Relaxed surfaces of K2SiAlB6 (R3m)

Miller indices refer to the conventional cell with roughly a = 5.2 Å, c = 17.4 Å. A slab's termination, or an adsorbate's site, needn't be the most stable one. Unless it was free, the lattice is the bulk crystal's, which may come from another functional.

A (0001) slab (2 Al, 12 B, 4 K and 2 Si atoms, net moment 1 μB), relaxed in r2SCAN with the first 10 atoms held:
20
Lattice="5.2924 0 0 -2.6462 4.5834 0 0 0 25.5563" pbc="T T F"
B 0 2.017 10.578
B -0.899 3.575 10.578
B 0.899 3.575 10.578
Si 0 0 11.227
K 2.646 1.528 12
K 0 3.056 13.556
Al 0 0 14.248
B 1.772 1.023 14.927
B 3.521 1.023 14.927
B 2.646 2.538 14.927
K 0 0 7.755
Al 2.646 1.528 8.75
B -0.862 2.558 9.13
B 0.862 2.558 9.13
B 0 4.051 9.13
B 2.646 0.496 16.371
B 1.753 2.044 16.371
B 3.54 2.044 16.371
Si 0 3.056 16.863
K 0 0 17.898
